Relaxed point defects in Sr4Ta2O9 (P-3c1)

Each is one defect in a periodic cell, named by the atoms that it adds and removes. Nearby atoms may have rearranged, and its site needn't be the most stable one. Unless it was free, the lattice is the bulk crystal's, which may come from another functional.

One interstitial H atom (HO36Sr16Ta8, net moment 1 μB), relaxed in r2SCAN with the lattice free:
61
Lattice="2.9575 5.1145 0.0288 2.9529 -5.1119 -0.0259 -0.0146 -0.1621 -30.483" pbc="T T T"
Sr 2.913 -1.941 -30.089
O 4.169 -0.008 -29.112
O 1.012 1.116 -29.102
O 3.569 3.288 -29.096
Ta 2.913 4.867 -28.237
Sr 2.915 1.46 -27.487
O 1.431 -0.262 -26.709
O 5.147 1.037 -26.71
O 2.181 3.603 -26.701
Sr 2.924 -1.952 -25.908
Ta 2.931 4.88 -25.174
O 3.576 -3.785 -24.334
O 0.991 -1.586 -24.266
O 4.192 -0.483 -24.314
Sr 2.935 1.376 -23.338
H 2.755 3.919 -22.528
Sr 2.901 -1.895 -22.407
O 2.431 3.541 -21.693
O 4.739 1.234 -21.531
O 1.771 0.055 -21.407
Ta 3.033 -4.88 -20.47
Sr 2.964 1.805 -19.905
O 0.675 -1.216 -18.959
O 4.451 0.183 -18.952
O 0.838 1.323 -18.909
Sr 2.95 -1.612 -18.24
Ta 2.941 -5.083 -17.43
O 2.323 -3.471 -16.588
O 4.821 -1.307 -16.57
O 1.688 -0.224 -16.55
Sr 2.95 1.728 -15.658
Sr 2.938 -1.692 -14.76
O 4.196 0.239 -13.793
O 1.033 1.365 -13.782
O 3.593 3.535 -13.773
Ta 2.937 -5.109 -12.964
Sr 2.939 1.702 -12.177
O 2.198 -3.854 -11.412
O 5.164 -1.276 -11.398
O 1.448 -0.002 -11.392
Sr 2.938 -1.715 -10.643
Ta 2.934 -5.129 -9.892
O 3.589 -3.545 -9.018
O 1.029 -1.383 -9.009
O 4.188 -0.247 -9
Sr 2.935 1.68 -8.05
Sr 2.933 -1.736 -7.197
O 1.68 0.179 -6.202
O 4.848 1.332 -6.194
O 2.269 3.495 -6.184
Ta 5.887 -0.039 -5.346
Sr 2.931 1.659 -4.591
O 4.421 -0.037 -3.803
O 0.718 1.212 -3.798
O 3.655 3.79 -3.783
Sr 2.929 -1.756 -3.063
Ta 2.932 5.055 -2.249
O 2.278 -3.584 -1.432
O 4.83 -1.419 -1.42
O 1.677 -0.296 -1.416
Sr 2.93 1.636 -0.474

One interstitial N atom (NO54Sr24Ta12, net moment 1 μB), relaxed in r2SCAN with the lattice free:
91
Lattice="8.5992 4.9602 0.0172 -0.0159 9.9482 0.0219 0.0135 0.0305 15.715" pbc="T T T"
O 7.208 10.779 0.719
O 5.661 8.215 0.826
O 4.204 10.798 0.784
Sr 8.441 8.105 0.955
Sr 2.805 8.485 0.953
Sr 5.959 13.239 0.952
O 1.281 1.116 1.377
O 7.032 5.51 1.408
O 0.325 8.291 1.409
Ta 5.727 9.978 1.564
Ta 0.013 9.95 2.343
O 4.284 4.003 2.565
O 1.316 4.231 2.551
O 3 6.684 2.582
O 7.026 9.194 3.024
O 5.768 11.448 3.005
Sr 3.061 11.552 3.018
Sr 5.717 6.825 3.065
O 4.414 9.243 3.145
Sr 8.413 11.444 3.059
Ta 2.858 4.963 3.328
O 8.058 6.3 3.814
O 1.482 9.783 3.838
O 7.734 13.719 3.856
Ta 5.785 9.838 4.568
Sr 5.516 3.312 4.804
Sr 0.107 3.5 4.838
O 2.71 3.473 4.843
Sr 2.922 8.017 4.82
O 4.257 5.613 4.864
O 1.595 5.861 4.857
O 6.097 8.08 5.251
O 7.196 10.82 5.325
Ta -0.009 9.941 5.386
N 4.244 11.018 5.409
O 4.296 9.831 6.053
Ta 2.869 4.97 6.338
O 0.1 1.606 6.388
O 7.137 4.231 6.385
O 1.314 9.012 6.393
Sr 5.853 6.436 6.976
Sr 0.12 6.816 6.964
Sr 2.547 1.765 7.104
O 3.028 6.678 7.138
O 4.246 3.974 7.154
O 1.307 4.249 7.151
O 5.499 8.294 8.612
O 7.314 10.633 8.632
Sr 2.802 8.515 8.731
O 4.375 11.088 8.675
Sr 8.425 8.184 8.836
Sr 5.931 13.267 8.811
O 7.221 5.885 9.298
O 1.456 10.749 9.307
O 8.528 13.311 9.313
Ta 5.715 9.992 9.43
Ta 0.01 0.036 10.28
O 4.314 4.086 10.441
O 1.345 4.229 10.438
O 2.95 6.729 10.429
Sr 5.617 6.863 10.92
O 6.955 9.058 10.901
O 4.326 9.386 10.905
Sr 8.491 11.437 10.928
O 5.931 11.503 10.924
Sr 3.091 11.645 10.947
Ta 2.871 5.018 11.213
O 0.8 1.28 11.809
O 7.138 5.072 11.819
O 0.659 8.679 11.827
Ta 5.741 9.985 12.435
Sr 5.5 3.42 12.704
Sr 0.181 3.532 12.704
O 2.797 3.508 12.742
O 4.209 5.698 12.739
O 1.611 5.83 12.739
Sr 2.926 8.09 12.7
O 5.567 8.269 13.188
O 7.311 10.676 13.194
O 4.342 10.983 13.198
Ta 8.6 5.004 13.334
Ta 2.873 5.006 14.222
O 8.261 6.639 14.285
O 1.576 9.455 14.275
O 7.339 13.833 14.3
Sr 2.645 1.722 14.805
Sr 5.802 6.469 14.834
Sr 0.16 6.858 14.8
O 4.347 4.106 15.011
O 1.352 4.185 15.007
O 2.925 6.737 15.005

One interstitial Li atom (LiO54Sr24Ta12, net moment 1 μB), relaxed in r2SCAN with the lattice free:
91
Lattice="8.5777 4.9507 -0.0025 -0.0014 9.9039 -0.0005 -0.0042 -0.0008 15.7729" pbc="T T T"
Li 8.514 4.937 0.051
O 3.021 3.232 0.691
O 1.312 5.672 0.698
O 4.274 5.932 0.696
Sr 0.133 3.081 0.949
Sr 5.834 3.515 0.94
Sr 2.602 8.234 0.978
O 8.375 13.256 1.342
O 7.283 5.782 1.373
O 1.42 10.644 1.416
Ta 2.87 4.942 1.492
O 4.275 9.016 2.574
O 7.24 9.046 2.589
Ta 0.079 9.848 2.65
O 5.72 11.61 2.58
Sr 3.035 1.851 2.99
O 1.641 4.034 2.973
O 4.288 4.315 2.969
Sr 0.118 6.417 2.98
O 2.724 6.448 2.97
Sr 5.521 6.615 2.977
Ta 5.745 9.896 3.362
O 7.639 6.053 4.092
O 8.104 13.447 4.119
O 1.478 10.298 4.183
Ta 2.88 4.956 4.498
Sr 3.032 8.359 4.778
Sr 8.426 8.394 4.837
Sr 5.694 12.982 4.839
O 5.793 8.4 4.88
O 4.411 10.602 4.866
O 7.008 10.699 4.876
O 3.039 3.251 5.269
O 1.325 5.672 5.266
O 4.278 5.941 5.259
Ta 8.569 4.98 5.616
Ta 5.719 9.902 6.354
O 6.975 4.398 6.52
O 1.282 8.825 6.507
O 0.261 1.678 6.559
Sr 5.907 6.656 6.916
Sr 2.785 11.357 6.882
Sr 8.445 11.708 6.891
O 4.258 8.988 7.143
O 5.65 11.632 7.133
O 7.248 9.115 7.153
O 2.909 3.224 8.598
O 1.328 5.765 8.604
O 4.313 5.868 8.607
Sr 0.129 3.145 8.805
Sr 5.775 3.495 8.793
Sr 2.653 8.21 8.793
O 7.297 6.047 9.297
O 1.58 10.448 9.294
O 8.251 13.2 9.29
Ta 2.85 4.948 9.386
Ta 8.569 4.947 10.18
O 4.304 8.911 10.484
O 7.262 9.169 10.489
O 5.56 11.605 10.478
Sr 2.907 1.88 10.902
O 1.581 4.143 10.873
O 4.18 4.25 10.873
Sr 0.165 6.433 10.906
O 2.786 6.447 10.878
Sr 5.478 6.53 10.908
Ta 5.707 9.899 11.245
O 0.55 1.357 11.728
O 7.114 4.75 11.722
O 0.89 8.736 11.731
Ta 2.849 4.947 12.391
Sr 3.091 8.217 12.764
O 5.879 8.374 12.779
Sr 8.472 8.475 12.756
O 4.301 10.51 12.77
O 6.942 10.809 12.771
Sr 5.561 13.003 12.751
O 2.887 3.228 13.168
Ta 8.57 4.949 13.171
O 1.343 5.77 13.174
O 4.317 5.836 13.172
O 0.041 1.574 14.336
O 7.174 4.209 14.321
O 1.325 9.071 14.344
Ta 5.708 9.897 14.259
Sr 5.931 6.626 14.847
Sr 2.773 11.34 14.845
Sr 8.427 11.724 14.858
O 5.544 11.614 15.04
O 4.302 8.913 15.055
O 7.273 9.185 15.055

One interstitial C atom (CO54Sr24Ta12, net moment 2 μB), relaxed in r2SCAN with the lattice free:
91
Lattice="-0.0163 -10.0395 0.0289 8.6831 -5.006 -0.0161 -0.0556 -0.0345 16.0552" pbc="T T T"
O 6.955 -8.825 0.907
O 6.174 -11.695 0.965
O 4.079 -9.6 0.969
O 1.273 -4.439 1.025
O 3.138 -6.752 1.061
O 4.245 -4.011 1.061
Sr 8.632 -11.675 1.33
Sr 5.753 -6.672 1.303
Sr 2.906 -1.711 1.325
Ta 5.756 -10.019 1.741
Ta 2.861 -5.05 1.858
O 8.175 -13.352 2.94
O 1.609 -10.433 2.879
O 7.476 -6.184 2.856
O 7.198 -10.507 3.235
O 5.474 -8.5 3.208
O 4.598 -11.01 3.266
Sr 3.033 -8.339 3.252
O 2.512 -3.479 3.282
Sr 5.62 -13.236 3.401
Sr 8.626 -8.509 3.366
O 1.782 -6.069 3.361
O 4.318 -5.459 3.399
Ta -0.025 -10.002 3.704
Ta 5.756 -10.007 4.747
Ta 2.867 -4.865 4.832
Sr 6.07 -6.639 4.946
Sr 8.616 -11.87 5.044
Sr 2.691 -11.447 5.033
O 1.153 -9.069 5.191
O 7.232 -4.455 5.192
O 0.197 -1.475 5.157
O 4.117 -9.463 5.511
O 6.999 -8.82 5.5
O 6.197 -11.628 5.582
O 1.136 -4.642 5.567
O 3.923 -3.464 5.566
C 3.661 -6.198 6.208
Ta 8.649 -5.014 6.658
O 4.502 -6.74 6.954
Sr 8.641 -8.313 7.235
Sr 5.745 -3.39 7.196
Sr 2.757 -8.515 7.356
O 8.477 -13.324 7.477
O 1.569 -10.769 7.458
O 7.334 -6.053 7.51
O 2.346 -6.714 9.019
O 4.446 -4.549 9.015
O 1.579 -3.847 9.018
O 5.483 -11.79 9.085
O 7.271 -9.419 9.053
O 4.287 -9.087 9.158
Sr 5.656 -6.757 9.279
Sr 8.584 -11.712 9.394
Sr 2.874 -1.741 9.381
Ta 2.805 -5.059 9.804
Ta 5.714 -10.089 9.916
O 6.957 -5.502 10.901
O 1.139 -1.26 10.936
O 0.373 -8.441 10.966
O 3.956 -6.076 11.282
O 1.351 -5.541 11.31
O 3.108 -3.559 11.307
O 6.826 -11.137 11.376
O 4.251 -10.565 11.416
O 6.051 -8.602 11.377
Sr 8.632 -8.55 11.385
Sr 2.949 -8.315 11.42
Sr 5.55 -3.346 11.369
Ta 8.603 -5.059 11.695
Ta 2.813 -5.063 12.798
Ta 5.703 -10.091 12.913
Sr 5.856 -6.59 13.021
Sr -0.026 -6.944 13.071
Sr 2.627 -1.673 13.055
O 7.423 -14.134 13.227
O 8.364 -6.558 13.198
O 1.338 -9.556 13.257
O 2.376 -6.714 13.591
O 4.468 -4.628 13.58
O 1.625 -3.858 13.611
O 5.095 -11.677 13.737
O 7.41 -9.819 13.683
O 4.638 -8.743 13.697
Ta 8.619 -5.058 14.684
Sr 2.777 -8.445 15.248
Sr 8.591 -8.352 15.23
Sr 5.765 -3.414 15.241
O 0.101 -8.364 15.532
O 7.022 -5.76 15.472
O 1.328 -1.09 15.499

One interstitial Cu atom (CuO54Sr24Ta12, net moment 1 μB), relaxed in r2SCAN with the lattice free:
91
Lattice="-0.0216 -9.9104 0.0003 8.5991 -4.9366 -0.0082 -0.0135 -0.0035 15.7754" pbc="T T T"
O 1.436 -8.879 0.766
O 0.187 -1.775 0.812
O 6.846 -4.335 0.851
Sr 8.356 -11.501 0.965
Sr 2.931 -11.374 0.977
Sr 5.842 -6.758 0.995
O 5.711 -11.533 1.425
O 4.307 -9.062 1.419
O 7.144 -9.096 1.425
Ta 8.535 -4.955 1.513
Ta 5.715 -9.898 2.438
O 1.406 -5.876 2.625
O 4.364 -5.749 2.632
O 2.779 -3.246 2.625
O 8.39 -13.33 2.968
O 1.37 -10.511 3.008
O 7.358 -5.881 3.021
Sr 2.624 -8.246 3.056
Sr 5.812 -3.486 3.06
Sr 0.11 -3.127 3.061
Ta 2.85 -4.955 3.41
O 4.997 -11.182 3.952
O 7.179 -9.865 3.954
O 4.947 -8.644 3.955
Ta 0.001 -0.006 4.524
Sr 0.219 -6.564 4.878
O 2.927 -6.457 4.931
Sr 5.555 -6.41 4.877
O 1.508 -4.271 4.928
O 4.114 -4.133 4.928
Sr 2.78 -1.88 4.878
O 1.389 -8.933 5.292
O 7.05 -4.187 5.277
O 0.136 -1.702 5.316
Ta 5.709 -9.899 5.473
O 6.962 -11.002 6.421
O 4.131 -10.434 6.425
O 6.045 -8.267 6.425
Ta 2.85 -4.953 6.412
Sr 5.564 -13.022 6.957
Sr 8.496 -8.459 6.958
Sr 3.066 -8.224 6.971
O 1.38 -5.865 7.196
O 4.377 -5.764 7.191
O 2.797 -3.224 7.189
O 1.445 -9.016 8.626
O 7.078 -4.117 8.616
O 0.043 -1.734 8.623
Sr 8.361 -11.594 8.839
Sr 5.859 -6.77 8.841
Sr 2.9 -11.363 8.851
O 5.38 -11.552 9.269
O 7.287 -9.35 9.269
O 4.427 -8.801 9.283
Ta -0.006 -0.01 9.413
Ta 5.701 -9.904 10.202
O 1.42 -5.924 10.495
O 4.388 -5.702 10.488
O 2.72 -3.252 10.496
O 8.517 -13.364 10.898
O 1.286 -10.621 10.902
Sr 2.616 -8.344 10.928
O 7.299 -5.759 10.868
Sr 5.868 -3.453 10.896
Sr 0.03 -3.105 10.913
Ta 2.845 -4.963 11.264
O 6.597 -11.086 11.701
O 4.247 -10.102 11.705
O 6.281 -8.567 11.703
Ta 8.528 -4.973 12.402
Sr 0.231 -6.624 12.737
Sr 5.593 -6.389 12.721
Sr 2.711 -1.854 12.745
O 2.996 -6.491 12.783
O 1.44 -4.343 12.787
O 4.066 -4.066 12.786
O 8.579 -6.728 13.109
O 6.958 -4.141 13.076
Ta 5.723 -9.929 13.235
O 1.491 -9.04 13.18
O 4.308 -10.702 14.28
O 7.112 -10.75 14.28
O 5.756 -8.3 14.272
Ta 2.832 -4.952 14.276
Sr 5.591 -13.011 14.868
Cu 0.597 -9.367 14.858
Sr 8.424 -8.457 14.855
Sr 3.286 -8.22 14.895
O 1.406 -5.897 15.08
O 4.365 -5.746 15.069
O 2.732 -3.24 15.075

One interstitial B atom (BO54Sr24Ta12, net moment 1 μB), relaxed in r2SCAN with the lattice free:
91
Lattice="-0.0624 -9.9516 -0.0273 8.6625 -4.9216 -0.0058 0.0168 0.0436 15.7035" pbc="T T T"
O 3.149 -6.683 0.681
O 1.247 -4.387 0.67
O 4.201 -3.882 0.675
Sr 0.087 -6.884 0.891
Sr 5.894 -6.374 0.922
Sr 2.634 -1.635 0.896
O 1.357 -9.139 1.434
O 0.035 -1.646 1.439
Ta 2.864 -4.978 1.467
O 7.24 -4.144 1.471
O 4.282 -10.861 2.503
O 7.27 -10.756 2.541
O 5.716 -8.227 2.519
Ta 0.008 -0.024 2.479
O 4.296 -5.544 2.946
Sr 2.989 -8.101 2.981
O 1.654 -5.92 2.95
Sr 0.075 -3.572 2.988
O 2.644 -3.458 2.952
Sr 5.525 -3.286 3.015
Ta 5.737 -9.948 3.287
O 7.757 -13.69 3.987
O 1.407 -9.819 3.987
O 8.061 -6.288 3.982
Ta 2.852 -4.968 4.473
Sr 5.725 -6.864 4.749
Sr 3.043 -11.507 4.786
O 5.775 -11.452 4.817
Sr 8.431 -11.432 4.806
O 4.408 -9.245 4.782
O 7.017 -9.162 4.828
O 3.096 -6.675 5.22
O 1.264 -4.336 5.248
O 4.221 -3.929 5.238
Ta 8.659 -4.931 5.511
Ta 5.726 -9.963 6.287
O 0.337 -8.338 6.445
O 7.018 -5.451 6.369
O 1.225 -1.172 6.438
Sr 5.811 -13.195 6.88
Sr 2.861 -8.408 6.895
Sr 8.463 -8.117 6.884
O 5.694 -8.216 7.037
O 7.182 -10.851 7.119
O 4.191 -10.775 7.053
O 3.156 -6.522 8.476
O 4.095 -3.731 8.526
Sr 5.719 -6.374 8.555
O 1.183 -4.286 8.554
Sr 2.587 -1.566 8.733
Sr 0.057 -7.021 8.766
O 8.143 -6.679 9.178
O 7.03 -4.04 9.176
O 2.042 -9.057 9.287
Ta 2.803 -4.866 9.313
O 4.315 -10.787 10.382
O 7.276 -10.742 10.394
B 1.267 -9.445 10.357
O 5.765 -8.149 10.406
Ta 8.027 -5.184 10.375
O 1.67 -5.843 10.819
O 4.285 -5.417 10.804
Sr 0.056 -3.581 10.795
O 2.603 -3.351 10.831
Sr 5.391 -3.161 10.804
Sr 3.309 -7.772 10.861
Ta 5.772 -9.888 11.158
O 1.569 -9.339 11.751
O 7.43 -13.889 11.977
O 8.255 -6.371 12.024
Ta 2.862 -4.856 12.35
Sr 8.424 -11.428 12.582
Sr 3.062 -11.343 12.568
O 5.773 -11.365 12.68
O 4.473 -9.12 12.683
O 7.065 -9.122 12.687
Sr 5.801 -6.805 12.714
O 3.246 -6.524 13.132
O 1.231 -4.374 13.121
O 4.149 -3.724 13.113
Ta 8.618 -4.871 13.442
Ta 5.773 -9.87 14.171
O 0.332 -8.241 14.242
O 1.322 -1.032 14.234
O 7.105 -5.426 14.403
Sr 5.815 -13.125 14.689
Sr 2.824 -8.354 14.681
Sr 8.584 -8.073 14.71
O 4.216 -10.648 14.938
O 5.885 -8.136 14.946
O 7.196 -10.84 14.954
